Relaxed structures: P42/n Nb3Si(100) on Fm-3m Li3Sb(100)

2 cells of Nb3Si(100) on 5 of Li3Sb(100), with [001] along [01-3]; the film is strained by +1.1% and −0.6% in the plane and −0.2% along its normal. The learned potential PET-MAD placed the film on the substrate, for up to three pairs of terminations. DFT then relaxed up to 6 Å on each side of the interface, with the rest of the substrate held and the rest of the film rigid, and the same atoms of each slab alone.

The interface (105 Li, 72 Nb, 35 Sb and 24 Si atoms), relaxed in r2SCAN+rVV10:
236
Lattice="4.6144 9.2287 0 -9.2287 4.6144 0 0 0 51.2" pbc="T T F"
Li 0.005 2.277 6.797
Li -4.61 6.891 6.797
Li 0.005 6.891 6.797
Li -4.61 11.506 6.797
Li 0.005 11.506 6.797
Sb -2.305 2.324 8.178
Sb -6.919 6.938 8.178
Sb -2.305 6.938 8.178
Sb 2.309 6.938 8.178
Sb -2.305 11.552 8.178
Li -4.61 4.6 8.485
Li 0.004 4.6 8.485
Li -4.61 9.214 8.485
Li 0.004 9.214 8.485
Li -4.61 13.829 8.485
Li -6.918 4.622 9.833
Li -2.304 4.622 9.833
Li 2.311 4.622 9.833
Li -2.304 9.237 9.833
Li 2.311 9.237 9.833
Li 0.002 2.304 9.871
Li -4.612 6.919 9.871
Li 0.002 6.919 9.871
Li -4.612 11.533 9.871
Li 0.002 11.533 9.871
Sb -0.002 0 11.476
Li -2.305 2.307 11.453
Sb -4.617 4.614 11.476
Sb -0.002 4.614 11.476
Li -6.92 6.921 11.453
Li -2.305 6.921 11.453
Li 2.309 6.921 11.453
Sb -4.617 9.229 11.476
Sb -0.002 9.229 11.476
Li -2.305 11.536 11.453
Li -4.614 2.307 13.062
Li 0 2.307 13.062
Li -6.921 4.614 13.062
Li -2.307 4.614 13.062
Li 2.307 4.614 13.062
Li -4.614 6.921 13.062
Li 0 6.922 13.062
Li -2.307 9.229 13.062
Li 2.307 9.229 13.062
Li -4.614 11.536 13.062
Li 0 0 14.693
Sb -2.307 2.307 14.693
Li -4.614 4.614 14.693
Li 0 4.614 14.693
Sb -6.921 6.921 14.693
Sb -2.307 6.922 14.693
Sb 2.307 6.922 14.693
Li -4.614 9.229 14.693
Li 0 9.229 14.693
Sb -2.307 11.536 14.693
Li -4.614 2.307 16.325
Li 0 2.307 16.325
Li -6.921 4.614 16.325
Li -2.307 4.614 16.325
Li 2.307 4.614 16.325
Li -4.614 6.921 16.325
Li 0 6.922 16.325
Li -2.307 9.229 16.325
Li 2.307 9.229 16.325
Li -4.614 11.536 16.325
Sb 0 0 17.956
Li -2.307 2.307 17.956
Sb -4.614 4.614 17.956
Sb 0 4.614 17.956
Li -6.921 6.921 17.956
Li -2.307 6.922 17.956
Li 2.307 6.922 17.956
Sb -4.614 9.229 17.956
Sb 0 9.229 17.956
Li -2.307 11.536 17.956
Li -4.614 2.307 19.588
Li 0 2.307 19.588
Li -6.921 4.614 19.588
Li -2.307 4.614 19.588
Li 2.307 4.614 19.588
Li -4.614 6.921 19.588
Li 0 6.922 19.588
Li -2.307 9.229 19.588
Li 2.307 9.229 19.588
Li -4.614 11.536 19.588
Li 0 0 21.219
Sb -2.307 2.307 21.219
Li -4.614 4.614 21.219
Li 0 4.614 21.219
Sb -6.921 6.921 21.219
Sb -2.307 6.922 21.219
Sb 2.307 6.922 21.219
Li -4.614 9.229 21.219
Li 0 9.229 21.219
Sb -2.307 11.536 21.219
Li -4.614 2.307 22.85
Li 0 2.307 22.85
Li -6.921 4.614 22.85
Li -2.307 4.614 22.85
Li 2.307 4.614 22.85
Li -4.614 6.921 22.85
Li 0 6.922 22.85
Li -2.307 9.229 22.85
Li 2.307 9.229 22.85
Li -4.614 11.536 22.85
Li -2.304 2.31 24.277
Sb -4.574 4.564 24.437
Li 2.286 7.016 24.392
Sb -0.027 4.587 24.457
Li -6.953 6.898 24.48
Li -2.302 6.97 24.475
Sb 0.067 9.234 24.471
Sb -4.599 9.259 24.469
Sb 4.553 9.25 24.47
Li -2.4 11.444 24.476
Li -6.901 4.529 26.047
Li 2.248 4.621 26.038
Li -4.581 6.811 25.979
Li -0.048 2.241 26.107
Li -4.58 2.356 26.074
Li -0.012 6.824 26.105
Li -4.764 11.673 26.127
Li -2.245 4.645 26.224
Li -2.019 9.233 26.207
Li 2.234 9.294 26.352
Li -4.444 9.193 27.308
Sb -6.787 6.788 27.517
Sb -2.47 7.048 27.71
Sb -2.571 11.514 27.667
Sb 2.319 6.851 27.864
Sb -2.215 2.581 28.183
Li 0.39 3.799 28.254
Li -4.374 4.776 28.341
Li -8.91 4.701 28.433
Li -0.124 7.715 28.584
Li -0.171 11.024 28.654
Li -6.422 9.103 29.007
Li 1.61 9.5 29.413
Li -1.377 5.156 29.467
Li -4.544 7.131 29.467
Nb -2.743 9.41 29.744
Nb -4.645 11.266 29.908
Nb -6.415 3.302 30.252
Nb -7.274 6.489 30.269
Nb -0.705 2.134 30.719
Nb 1.658 6.714 30.752
Si 1.051 4.2 30.9
Si 3.366 8.753 30.858
Nb -3.458 3.27 31.011
Si -0.596 10.422 31.079
Si -3.008 5.851 31.224
Nb -1.09 7.851 31.249
Nb -5.65 8.781 31.672
Nb -8.14 4.197 31.824
Nb -5.459 5.692 31.967
Nb -3.052 10.465 32.148
Nb 1.528 9.709 32.349
Nb -0.83 5.127 32.361
Nb 3.418 7.112 32.899
Nb 1.099 2.561 32.968
Si -1.786 2.763 32.965
Si 0.64 7.354 33.029
Nb -5.432 2.965 33.073
Nb -3.202 7.615 33.072
Nb -3.223 4.837 33.851
Nb -0.82 9.448 33.865
Si -4.742 9.637 33.931
Nb -0.679 0.665 34.014
Si -6.996 5.046 33.953
Nb 1.658 5.227 33.974
Nb -5.668 7.299 34.509
Nb -3.38 11.926 34.54
Nb -3.338 2.134 35.036
Nb -1.056 6.755 34.962
Nb -0.552 3.611 35.129
Nb 1.794 8.205 35.15
Si -3.556 6.543 35.737
Si -1.248 11.157 35.737
Nb -5.282 4.488 35.838
Nb -2.975 9.103 35.838
Nb -7.945 5.85 36.162
Nb -5.638 10.464 36.162
Si 1.887 3.846 36.263
Si 4.194 8.46 36.263
Nb -2.282 4.507 36.859
Nb 0.026 9.121 36.859
Nb -1.77 1.36 36.977
Nb 0.537 5.974 36.977
Nb -5.43 7.231 37.483
Nb -3.123 11.846 37.483
Nb -4.567 2.664 37.947
Nb -2.259 7.278 37.947
Si -6.474 4.835 38.096
Si -4.166 9.45 38.096
Nb 0.316 3.111 38.172
Nb 2.623 7.725 38.172
Nb -9.029 4.741 38.915
Nb -6.721 9.356 38.915
Si -2.235 3.015 38.993
Si 0.072 7.629 38.993
Nb -4.145 5.188 39.142
Nb -1.838 9.802 39.142
Nb -0.958 5.217 39.642
Nb 1.349 9.831 39.642
Nb -6.967 6.535 40.087
Nb -4.66 11.15 40.087
Nb -6.379 3.325 40.214
Nb -4.072 7.94 40.214
Si 0.982 4.099 40.936
Si 3.289 8.714 40.936
Nb -0.748 2.082 40.992
Nb 1.559 6.696 40.992
Nb -3.42 3.31 41.288
Si -2.846 5.867 41.308
Nb -1.112 7.924 41.288
Si -0.539 10.482 41.308
Nb -8.076 4.223 41.894
Nb -5.769 8.838 41.894
Nb -5.376 5.728 41.984
Nb -3.069 10.342 41.984
Nb -0.812 5.068 42.639
Nb 1.496 9.683 42.639
Nb 1.198 2.513 42.998
Nb 3.505 7.127 42.998
Nb -5.537 2.937 43.171
Nb -3.23 7.551 43.171
Si -1.818 2.718 43.389
Si 0.489 7.332 43.389
Nb -0.42 0.43 43.745
Nb -3.627 4.902 43.745
Nb 1.887 5.044 43.745
Nb -1.319 9.516 43.745
Si -6.85 5.033 44.216
Si -4.543 9.648 44.216
Nb -5.579 7.292 44.482
Nb -3.272 11.906 44.482

The strained slab of P42/n Nb3Si(100) alone (72 Nb and 24 Si atoms), relaxed in r2SCAN+rVV10:
96
Lattice="4.6144 9.2287 0 -9.2287 4.6144 0 0 0 28" pbc="T T F"
Nb -6.387 3.278 6.949
Nb -7.309 6.409 6.894
Nb -4.081 7.891 6.949
Nb -5.002 11.023 6.894
Si 0.953 4.207 7.212
Si 3.26 8.821 7.214
Nb -0.642 2.146 7.413
Nb 1.665 6.761 7.413
Si -2.93 5.75 7.774
Si -0.624 10.365 7.774
Nb -3.577 3.22 7.948
Nb -1.27 7.834 7.949
Nb -8.205 4.158 8.397
Nb -5.899 8.773 8.397
Nb -5.451 5.713 8.519
Nb -3.145 10.327 8.519
Nb -0.754 5.103 8.955
Nb 1.552 9.717 8.955
Nb 1.083 2.538 9.512
Nb 3.39 7.152 9.513
Si -1.723 2.754 9.63
Si 0.584 7.369 9.631
Nb -5.555 2.942 9.726
Nb -3.248 7.556 9.726
Nb -3.21 4.814 10.478
Si -7.018 5.053 10.545
Nb -0.903 9.429 10.478
Si -4.71 9.668 10.545
Nb -0.679 0.66 10.673
Nb 1.628 5.275 10.673
Nb -5.72 7.316 11.149
Nb -3.412 11.931 11.149
Nb -3.38 2.121 11.608
Nb -1.073 6.735 11.608
Nb -0.551 3.604 11.779
Nb 1.756 8.219 11.779
Si -3.586 6.515 12.371
Si -1.279 11.13 12.371
Nb -5.313 4.461 12.472
Nb -3.006 9.075 12.472
Nb -7.976 5.822 12.796
Nb -5.669 10.437 12.796
Si 1.856 3.818 12.898
Si 4.164 8.433 12.898
Nb -2.312 4.479 13.493
Nb -0.005 9.094 13.493
Nb -1.801 1.333 13.611
Nb 0.506 5.947 13.611
Nb -5.461 7.204 14.117
Nb -3.153 11.818 14.117
Nb -4.597 2.636 14.581
Nb -2.29 7.251 14.581
Si -6.504 4.808 14.73
Si -4.197 9.423 14.73
Nb 0.285 3.083 14.806
Nb 2.592 7.698 14.806
Nb -9.059 4.714 15.549
Nb -6.752 9.328 15.549
Si -2.266 2.987 15.627
Si 0.042 7.602 15.627
Nb -4.175 5.16 15.776
Nb -1.868 9.775 15.776
Nb -0.989 5.19 16.276
Nb 1.318 9.804 16.276
Nb -6.997 6.508 16.721
Nb -4.69 11.122 16.721
Nb -6.409 3.298 16.848
Nb -4.102 7.912 16.848
Nb -0.778 2.055 17.626
Si 0.952 4.072 17.57
Nb 1.529 6.669 17.626
Si 3.259 8.687 17.57
Nb -3.45 3.283 17.922
Si -2.877 5.84 17.942
Nb -1.143 7.897 17.922
Si -0.57 10.454 17.942
Nb -8.107 4.196 18.528
Nb -5.799 8.81 18.528
Nb -5.407 5.7 18.618
Nb -3.099 10.315 18.618
Nb -0.842 5.041 19.273
Nb 1.465 9.655 19.273
Nb 1.167 2.485 19.632
Nb 3.475 7.1 19.632
Nb -5.568 2.909 19.805
Nb -3.261 7.524 19.805
Si -1.848 2.69 20.023
Si 0.459 7.305 20.023
Nb -0.451 0.403 20.379
Nb -3.657 4.874 20.38
Nb 1.856 5.017 20.379
Nb -1.35 9.489 20.38
Si -6.881 5.006 20.85
Si -4.574 9.62 20.85
Nb -5.61 7.265 21.116
Nb -3.303 11.879 21.116

The interface (105 Li, 72 Nb, 35 Sb and 24 Si atoms), relaxed in r2SCAN+rVV10:
236
Lattice="4.6144 9.2287 0 -9.2287 4.6144 0 0 0 51.2" pbc="T T F"
Li 0.005 2.277 6.813
Li -4.61 6.891 6.813
Li 0.005 6.891 6.813
Li -4.61 11.506 6.813
Li 0.005 11.506 6.813
Sb -2.305 2.324 8.194
Sb -6.919 6.938 8.194
Sb -2.305 6.938 8.194
Sb 2.309 6.938 8.194
Sb -2.305 11.552 8.194
Li -4.61 4.6 8.501
Li 0.004 4.6 8.501
Li -4.61 9.214 8.501
Li 0.004 9.214 8.501
Li -4.61 13.829 8.501
Li -6.918 4.622 9.849
Li -2.304 4.622 9.849
Li 2.311 4.622 9.849
Li -2.304 9.237 9.849
Li 2.311 9.237 9.849
Li 0.002 2.304 9.888
Li -4.612 6.919 9.888
Li 0.002 6.919 9.888
Li -4.612 11.533 9.888
Li 0.002 11.533 9.888
Sb -0.002 0 11.492
Li -2.305 2.307 11.469
Sb -4.617 4.614 11.492
Sb -0.002 4.614 11.492
Li -6.92 6.921 11.469
Li -2.305 6.921 11.469
Li 2.309 6.921 11.469
Sb -4.617 9.229 11.492
Sb -0.002 9.229 11.492
Li -2.305 11.536 11.469
Li -4.614 2.307 13.078
Li 0 2.307 13.078
Li -6.921 4.614 13.078
Li -2.307 4.614 13.078
Li 2.307 4.614 13.078
Li -4.614 6.921 13.078
Li 0 6.922 13.078
Li -2.307 9.229 13.078
Li 2.307 9.229 13.078
Li -4.614 11.536 13.078
Li 0 0 14.709
Sb -2.307 2.307 14.709
Li -4.614 4.614 14.709
Li 0 4.614 14.709
Sb -6.921 6.921 14.709
Sb -2.307 6.922 14.709
Sb 2.307 6.922 14.709
Li -4.614 9.229 14.709
Li 0 9.229 14.709
Sb -2.307 11.536 14.709
Li -4.614 2.307 16.341
Li 0 2.307 16.341
Li -6.921 4.614 16.341
Li -2.307 4.614 16.341
Li 2.307 4.614 16.341
Li -4.614 6.921 16.341
Li 0 6.922 16.341
Li -2.307 9.229 16.341
Li 2.307 9.229 16.341
Li -4.614 11.536 16.341
Sb 0 0 17.972
Li -2.307 2.307 17.972
Sb -4.614 4.614 17.972
Sb 0 4.614 17.972
Li -6.921 6.921 17.972
Li -2.307 6.922 17.972
Li 2.307 6.922 17.972
Sb -4.614 9.229 17.972
Sb 0 9.229 17.972
Li -2.307 11.536 17.972
Li -4.614 2.307 19.604
Li 0 2.307 19.604
Li -6.921 4.614 19.604
Li -2.307 4.614 19.604
Li 2.307 4.614 19.604
Li -4.614 6.921 19.604
Li 0 6.922 19.604
Li -2.307 9.229 19.604
Li 2.307 9.229 19.604
Li -4.614 11.536 19.604
Li 0 0 21.235
Sb -2.307 2.307 21.235
Li -4.614 4.614 21.235
Li 0 4.614 21.235
Sb -6.921 6.921 21.235
Sb -2.307 6.922 21.235
Sb 2.307 6.922 21.235
Li -4.614 9.229 21.235
Li 0 9.229 21.235
Sb -2.307 11.536 21.235
Li -4.614 2.307 22.867
Li 0 2.307 22.867
Li -6.921 4.614 22.867
Li -2.307 4.614 22.867
Li 2.307 4.614 22.867
Li -4.614 6.921 22.867
Li 0 6.922 22.867
Li -2.307 9.229 22.867
Li 2.307 9.229 22.867
Li -4.614 11.536 22.867
Sb -4.644 4.604 24.427
Li -2.345 6.893 24.44
Li 2.386 6.947 24.388
Sb -4.677 9.214 24.422
Li -2.375 2.238 24.479
Sb 0.037 4.612 24.51
Li -7.013 6.928 24.472
Sb 0.065 9.265 24.482
Li -2.243 11.672 24.464
Sb -4.619 13.821 24.578
Li -2.347 9.293 25.906
Li 0.043 6.945 25.964
Li -4.708 6.959 26.025
Li -2.418 4.611 26.051
Li -4.537 11.351 26.095
Li -0.093 2.35 26.169
Li -4.605 2.33 26.27
Li -6.62 4.595 26.355
Li -6.888 9.255 26.38
Li 2.151 9.25 26.465
Sb -2.282 6.98 27.377
Li -4.444 13.653 27.4
Sb -2.318 11.377 27.781
Sb -2.361 2.585 27.855
Sb -7.119 6.893 27.905
Li -0.342 4.461 28.116
Sb 2.844 6.84 28.129
Li -0.954 9.175 28.199
Li -4.112 9.267 28.333
Li -4.569 6.017 28.622
Li 0.331 7.071 28.738
Li -4.97 3.285 29.267
Li -0.302 1.661 29.37
Li 1.147 10.101 29.548
Li -3.779 12.491 29.643
Nb -6.939 9.101 29.976
Nb -2.251 6.837 30.139
Nb -2.229 3.779 30.582
Si -0.079 5.516 30.572
Si -4.69 7.879 30.558
Nb -6.853 6.186 30.714
Nb 2.611 7.785 30.832
Nb -1.975 10.246 30.838
Si -6.47 3.688 31.414
Si -1.873 1.321 31.468
Nb -0.201 8.087 31.492
Nb -4.851 10.348 31.476
Nb 0.292 3.259 31.747
Nb -4.29 5.563 31.709
Nb -4.303 2.335 32.073
Nb -8.933 4.625 32.067
Nb 1.568 5.987 32.663
Nb -3.029 8.318 32.659
Nb -1.524 5.502 32.779
Nb -6.128 7.841 32.766
Si -0.915 9.683 33.346
Si -5.529 11.975 33.337
Nb -2.911 11.384 33.41
Nb 1.691 9.066 33.451
Nb -1.535 2.474 33.778
Nb -6.158 4.773 33.775
Si -8.18 6.493 33.83
Si -3.584 4.199 33.852
Nb -0.679 7.276 34.493
Nb -5.297 9.57 34.484
Nb 0.808 4.4 34.61
Nb -3.815 6.713 34.605
Nb 0.206 11.308 35.061
Nb -4.411 13.619 35.059
Nb 2.264 7.136 35.56
Nb -2.35 9.444 35.56
Si 2.487 10.018 35.71
Si -2.128 12.325 35.71
Nb -1.91 4.565 35.785
Nb -6.524 6.872 35.785
Nb -0.027 2.247 36.529
Nb -4.642 4.554 36.529
Si 0.188 6.018 36.606
Si -4.426 8.325 36.606
Nb 0.412 8.902 36.755
Nb -4.202 11.21 36.755
Nb -2.149 7.041 37.219
Nb -6.763 9.348 37.219
Nb -2.745 2.398 37.719
Nb -7.359 4.705 37.719
Nb 3.344 8.797 37.844
Nb -1.27 11.104 37.844
Si -2.949 4.912 38.438
Si -7.564 7.219 38.438
Nb -0.388 4.33 38.543
Nb -5.002 6.637 38.543
Nb 0.933 7.009 38.87
Nb -3.682 9.316 38.87
Si -1.063 8.715 38.968
Si -5.678 11.022 38.968
Nb -0.386 1.342 39.566
Nb -5.001 3.649 39.566
Nb 1.074 10.06 39.714
Nb -3.54 12.367 39.714
Nb -2.278 6.787 40.162
Nb -6.892 9.095 40.162
Nb -2.244 3.626 40.657
Nb -6.859 5.933 40.657
Si -0.067 5.513 40.769
Si -4.681 7.82 40.769
Nb 2.813 7.979 40.875
Nb -1.802 10.287 40.875
Nb -0.169 8.082 41.599
Nb -4.783 10.39 41.599
Si -1.854 1.313 41.7
Si -6.469 3.621 41.7
Nb 0.292 3.156 41.808
Nb -4.322 5.464 41.808
Nb -4.289 2.307 42.38
Nb -8.903 4.614 42.38
Nb 1.577 5.932 42.777
Nb -3.038 8.239 42.777
Nb -1.531 5.5 42.909
Nb -6.145 7.807 42.909
Nb 1.589 9.048 43.417
Nb -3.025 11.355 43.417
Si 3.626 7.394 43.59
Si -0.988 9.701 43.59
Nb -1.315 2.484 43.899
Nb -5.93 4.792 43.899
Si -3.447 4.059 44.083
Si -8.062 6.367 44.083
Nb -0.598 7.266 44.37
Nb -5.212 9.573 44.37
Nb 0.687 4.277 44.456
Nb -3.928 6.585 44.456

The strained slab of P42/n Nb3Si(100) alone (72 Nb and 24 Si atoms), relaxed in r2SCAN+rVV10:
96
Lattice="4.6144 9.2287 0 -9.2287 4.6144 0 0 0 28" pbc="T T F"
Nb 2.3 4.621 6.902
Nb -2.315 6.927 6.902
Si -0.109 5.623 7.098
Si -4.723 7.931 7.098
Nb 2.534 7.839 7.64
Nb -2.081 10.145 7.64
Nb -2.276 3.968 7.665
Nb -6.89 6.275 7.665
Si -1.897 1.355 7.98
Si -6.512 3.662 7.98
Nb -0.244 8.115 8.155
Nb -4.858 10.423 8.155
Nb 0.257 3.288 8.362
Nb -4.357 5.595 8.362
Nb -4.362 2.288 8.692
Nb -8.976 4.595 8.692
Nb 1.567 6.004 9.332
Nb -3.048 8.311 9.332
Nb -1.483 5.587 9.477
Nb -6.097 7.894 9.477
Si 3.69 7.39 10.047
Si -0.924 9.697 10.047
Nb 1.697 9.099 10.069
Nb -2.918 11.406 10.069
Nb -1.548 2.465 10.408
Si -3.554 4.181 10.401
Nb -6.162 4.771 10.407
Si -8.169 6.489 10.401
Nb -0.699 7.297 11.161
Nb -5.313 9.604 11.161
Nb 0.773 4.393 11.271
Nb -3.842 6.7 11.271
Nb 0.19 11.357 11.724
Nb -4.424 13.665 11.724
Nb 2.234 7.151 12.219
Nb -2.381 9.458 12.219
Nb -1.94 4.579 12.444
Nb -6.554 6.886 12.444
Si 2.457 10.032 12.368
Si -2.158 12.339 12.368
Nb -0.057 2.261 13.187
Nb -4.672 4.568 13.187
Si 0.158 6.032 13.264
Si -4.456 8.34 13.264
Nb 0.382 8.917 13.414
Nb -4.232 11.224 13.414
Nb -2.179 7.055 13.877
Nb -6.793 9.362 13.877
Nb -2.775 2.413 14.377
Nb -7.39 4.72 14.377
Nb 3.314 8.811 14.502
Nb -1.3 11.118 14.502
Si -2.979 4.927 15.096
Si -7.594 7.234 15.096
Nb -0.418 4.344 15.201
Nb -5.032 6.651 15.201
Nb 0.902 7.023 15.528
Nb -3.712 9.331 15.528
Si -1.094 8.729 15.626
Si -5.708 11.036 15.626
Nb -0.416 1.356 16.224
Nb -5.031 3.663 16.224
Nb 1.044 10.075 16.372
Nb -3.57 12.382 16.372
Nb -2.308 6.802 16.82
Nb -6.922 9.109 16.82
Nb -2.275 3.64 17.315
Nb -6.889 5.947 17.315
Si -0.097 5.527 17.427
Si -4.711 7.834 17.427
Nb 2.783 7.994 17.533
Nb -1.832 10.301 17.533
Nb -0.199 8.097 18.257
Nb -4.813 10.404 18.257
Si -1.884 1.328 18.358
Si -6.499 3.635 18.358
Nb 0.262 3.171 18.466
Nb -4.352 5.478 18.466
Nb -4.319 2.321 19.038
Nb -8.934 4.628 19.038
Nb 1.547 5.946 19.435
Nb -3.068 8.254 19.435
Nb -1.561 5.514 19.566
Nb -6.175 7.821 19.566
Nb 1.559 9.062 20.075
Nb -3.055 11.369 20.075
Si 3.596 7.408 20.249
Si -1.019 9.715 20.249
Nb -1.346 2.499 20.557
Nb -5.96 4.806 20.557
Si -3.477 4.074 20.741
Si -8.092 6.381 20.741
Nb -0.628 7.281 21.029
Nb -5.242 9.588 21.029
Nb 0.657 4.292 21.114
Nb -3.958 6.599 21.114

The interface (105 Li, 72 Nb, 35 Sb and 24 Si atoms), relaxed in r2SCAN+rVV10:
236
Lattice="4.6144 9.2287 0 -9.2287 4.6144 0 0 0 51.2" pbc="T T F"
Li 0.005 2.277 6.691
Li -4.61 6.891 6.691
Li 0.005 6.891 6.691
Li -4.61 11.506 6.691
Li 0.005 11.506 6.691
Sb -2.305 2.324 8.073
Sb -6.919 6.938 8.073
Sb -2.305 6.938 8.073
Sb 2.309 6.938 8.073
Sb -2.305 11.552 8.073
Li -4.61 4.6 8.38
Li 0.004 4.6 8.38
Li -4.61 9.214 8.38
Li 0.004 9.214 8.38
Li -4.61 13.829 8.38
Li -6.918 4.622 9.728
Li -2.304 4.622 9.728
Li 2.311 4.622 9.728
Li -2.304 9.237 9.728
Li 2.311 9.237 9.728
Li 0.002 2.304 9.766
Li -4.612 6.919 9.766
Li 0.002 6.919 9.766
Li -4.612 11.533 9.766
Li 0.002 11.533 9.766
Li -2.305 2.307 11.348
Li -6.92 6.921 11.348
Li -2.305 6.921 11.348
Li 2.309 6.921 11.348
Li -2.305 11.536 11.348
Sb -0.002 0 11.371
Sb -4.617 4.614 11.371
Sb -0.002 4.614 11.371
Sb -4.617 9.229 11.371
Sb -0.002 9.229 11.371
Li -4.614 2.307 12.957
Li 0 2.307 12.957
Li -6.921 4.614 12.957
Li -2.307 4.614 12.957
Li 2.307 4.614 12.957
Li -4.614 6.921 12.957
Li 0 6.922 12.957
Li -2.307 9.229 12.957
Li 2.307 9.229 12.957
Li -4.614 11.536 12.957
Li 0 0 14.588
Sb -2.307 2.307 14.588
Li -4.614 4.614 14.588
Li 0 4.614 14.588
Sb -6.921 6.921 14.588
Sb -2.307 6.922 14.588
Sb 2.307 6.922 14.588
Li -4.614 9.229 14.588
Li 0 9.229 14.588
Sb -2.307 11.536 14.588
Li -4.614 2.307 16.22
Li 0 2.307 16.22
Li -6.921 4.614 16.22
Li -2.307 4.614 16.22
Li 2.307 4.614 16.22
Li -4.614 6.921 16.22
Li 0 6.922 16.22
Li -2.307 9.229 16.22
Li 2.307 9.229 16.22
Li -4.614 11.536 16.22
Sb 0 0 17.851
Li -2.307 2.307 17.851
Sb -4.614 4.614 17.851
Sb 0 4.614 17.851
Li -6.921 6.921 17.851
Li -2.307 6.922 17.851
Li 2.307 6.922 17.851
Sb -4.614 9.229 17.851
Sb 0 9.229 17.851
Li -2.307 11.536 17.851
Li -4.614 2.307 19.483
Li 0 2.307 19.483
Li -6.921 4.614 19.483
Li -2.307 4.614 19.483
Li 2.307 4.614 19.483
Li -4.614 6.921 19.483
Li 0 6.922 19.483
Li -2.307 9.229 19.483
Li 2.307 9.229 19.483
Li -4.614 11.536 19.483
Li 0 0 21.114
Sb -2.307 2.307 21.114
Li -4.614 4.614 21.114
Li 0 4.614 21.114
Sb -6.921 6.921 21.114
Sb -2.307 6.922 21.114
Sb 2.307 6.922 21.114
Li -4.614 9.229 21.114
Li 0 9.229 21.114
Sb -2.307 11.536 21.114
Li -4.614 2.307 22.745
Li 0 2.307 22.745
Li -6.921 4.614 22.745
Li -2.307 4.614 22.745
Li 2.307 4.614 22.745
Li -4.614 6.921 22.745
Li 0 6.922 22.745
Li -2.307 9.229 22.745
Li 2.307 9.229 22.745
Li -4.614 11.536 22.745
Sb -4.685 4.713 24.236
Li 2.284 6.871 24.221
Li -6.908 6.975 24.206
Sb -0.003 0.002 24.377
Li -2.173 2.142 24.444
Li -2.579 6.923 24.399
Sb -4.673 9.141 24.407
Sb 0.223 9.193 24.384
Li -2.349 11.771 24.371
Sb 0.069 4.533 24.532
Li -2.054 9.279 25.703
Li -4.62 2.521 25.778
Li -0.162 6.909 25.832
Li -2.606 4.676 25.922
Li -4.569 11.52 25.907
Li -6.881 4.713 26.107
Li 0.067 2.154 26.271
Li -4.759 6.744 26.253
Li 2.609 9.077 26.347
Li -6.93 9.017 26.551
Li -3.893 9.323 27.135
Sb -2.177 11.54 27.202
Li 0.014 9.558 27.403
Sb -2.613 2.34 27.488
Sb -2.237 7.102 27.535
Li -0.81 4.571 27.657
Li -4.006 13.128 28.311
Sb -7.145 6.473 28.388
Sb -5.635 10.786 28.434
Li 0.999 6.392 28.568
Li -3.897 5.587 28.929
Li -0.734 1.635 28.986
Li -1.768 10.027 29.162
Li -6.163 3.935 29.451
Li -4.16 8.534 29.641
Si -2.117 3.731 29.767
Si 0.094 8.351 29.801
Nb 2.807 8.272 30.076
Nb 0.779 3.698 30.154
Nb -1.161 6.046 30.326
Nb 1.122 10.659 30.353
Nb -3.684 11.253 30.945
Nb -8.759 5.348 31.083
Nb 2.619 5.521 31.092
Nb -5.892 6.585 31.075
Si -3.321 7.044 31.498
Si -1.063 11.674 31.485
Nb -3.89 4.496 31.604
Nb -1.614 9.14 31.679
Nb -1.294 3.098 32.123
Si 0.34 5.146 32.241
Nb 0.992 7.755 32.167
Si 2.712 9.744 32.183
Nb -6.955 4.473 32.663
Nb -4.609 9.075 32.663
Nb -7.437 7.657 32.831
Nb -5.16 12.22 32.829
Nb -1.559 6.399 33.342
Nb 0.778 10.998 33.3
Nb -4.631 6.331 33.798
Nb -2.347 10.958 33.791
Si -2.811 4.183 33.945
Si -0.504 8.816 33.973
Nb -0.322 1.258 34.056
Nb 1.99 5.859 34.081
Nb -0.248 4.255 34.802
Si -6.98 5.968 34.835
Nb 2.064 8.881 34.794
Si -4.676 10.573 34.834
Nb -5.11 3.808 34.992
Nb -2.797 8.438 35.014
Nb -5.953 8.385 35.466
Nb -3.646 12.999 35.466
Nb -2.299 2.509 35.965
Nb 0.008 7.124 35.965
Nb -2.818 5.662 36.086
Nb -0.511 10.276 36.086
Si 1.342 4.978 36.687
Si 3.649 9.592 36.687
Nb 0.734 2.364 36.787
Nb 3.042 6.979 36.787
Nb -5.807 5.665 37.112
Nb -3.5 10.279 37.112
Si -4.081 7.714 37.213
Si -1.774 12.328 37.213
Nb -1.052 4.776 37.809
Nb 1.256 9.39 37.809
Nb -3.875 3.296 37.927
Nb -1.568 7.911 37.927
Nb -6.211 8.506 38.433
Nb -3.904 13.12 38.433
Nb -1.155 1.842 38.896
Nb 1.153 6.456 38.896
Si -7.502 6.234 39.046
Si -5.195 10.848 39.046
Nb -3.726 6.016 39.121
Nb -1.419 10.63 39.121
Nb -6.054 4.138 39.835
Nb -3.747 8.752 39.835
Si -2.266 3.902 39.947
Si 0.041 8.517 39.947
Nb 0.61 3.706 40.093
Nb 2.917 8.32 40.093
Nb -1.259 6.228 40.602
Nb 1.048 10.842 40.602
Nb -5.913 6.864 41.062
Nb -3.606 11.479 41.062
Nb -8.709 5.38 41.181
Nb -6.402 9.994 41.181
Nb -3.967 4.512 41.848
Si -3.4 7.067 41.753
Nb -1.66 9.126 41.848
Si -1.092 11.681 41.753
Nb -1.293 3.219 42.276
Si 0.425 5.23 42.327
Nb 1.014 7.834 42.276
Si 2.732 9.845 42.327
Nb -6.84 4.486 42.921
Nb -4.533 9.101 42.921
Nb -7.494 7.646 42.988
Nb -5.187 12.26 42.988
Nb -1.615 6.348 43.526
Nb 0.692 10.963 43.526
Nb -4.851 6.246 43.755
Nb -2.543 10.86 43.755
Nb -0.026 1.129 44.059
Nb 2.281 5.743 44.059
Si -2.926 4.174 44.241
Si -0.619 8.789 44.241
Nb -0.253 4.045 44.575
Nb 2.054 8.659 44.575
